Relaxed point defects in Co (P63/mmc)

Each is one defect in a periodic cell, named by the atoms that it adds and removes. Nearby atoms may have rearranged, and its site needn't be the most stable one. Unless it was free, the lattice is the bulk crystal's, which may come from another functional.

Hf in place of one Co atom (Co63Hf, net moment 108.5 μB), relaxed in r2SCAN:
64
Lattice="0 -8.5601 4.0178 -4.9422 -8.5601 -4.0178 0 -17.1203 -8.0357" pbc="T T T"
Hf -4.938 -24.237 -11.026
Co -4.939 -31.324 -9.165
Co -4.938 -27.067 -9.098
Co -2.51 -22.845 -9.109
Co -3.702 -20.663 -9.046
Co -3.644 -25.006 -8.947
Co -4.938 -22.753 -8.922
Co -1.248 -22.109 -7.051
Co -3.665 -30.559 -7.026
Co -4.938 -28.489 -7.023
Co -3.704 -26.393 -6.997
Co -4.938 -24.251 -7.035
Co -2.465 -24.225 -7.016
Co -3.689 -22.119 -6.977
Co -4.938 -20.001 -6.994
Co -2.484 -19.992 -7.01
Co -3.724 -17.859 -7.01
Co -1.292 -17.918 -7.025
Co -4.938 -15.7 -7.021
Co -2.567 -15.71 -7.027
Co -1.269 -24.993 -5.125
Co -1.229 -20.66 -5.052
Co -2.425 -14.285 -5.09
Co -4.938 -27.101 -5.02
Co -2.47 -27.11 -5.042
Co -3.709 -24.969 -5.047
Co -4.938 -22.831 -5.034
Co -2.428 -22.842 -4.975
Co -3.701 -20.699 -5.02
Co -4.938 -18.562 -5.043
Co -2.484 -18.558 -5.037
Co -3.718 -16.415 -5.031
Co -4.938 -14.265 -5.03
Co -3.702 -12.126 -5.043
Co -1.232 -12.102 -5.028
Co -1.29 -16.446 -4.93
Co -3.717 -22.098 -2.994
Co -1.269 -21.999 -3.008
Co -4.938 -19.959 -2.978
Co -2.474 -19.949 -2.99
Co -3.703 -17.835 -3.013
Co -1.23 -17.832 -2.979
Co -4.938 -15.691 -3.006
Co -2.469 -15.664 -2.998
Co -1.245 -13.559 -2.959
Co -3.687 -13.549 -3.032
Co -4.938 -11.433 -3.01
Co -2.45 -11.433 -2.992
Co -3.642 -9.357 -3.007
Co -1.21 -9.299 -2.993
Co -2.367 -7.15 -3.009
Co -3.665 -16.433 -1.107
Co -4.938 -18.516 -0.999
Co -2.464 -18.55 -1.024
Co -1.225 -16.409 -1.029
Co -2.507 -14.282 -0.956
Co -3.706 -12.1 -1.034
Co -1.234 -12.139 -1.001
Co -2.451 -9.998 -1.019
Co -1.216 -7.855 -1.013
Co -1.233 -3.566 -1.026
Co -1.217 -13.538 1.024
Co -2.461 -11.388 1.028
Co -1.232 -9.275 1.004
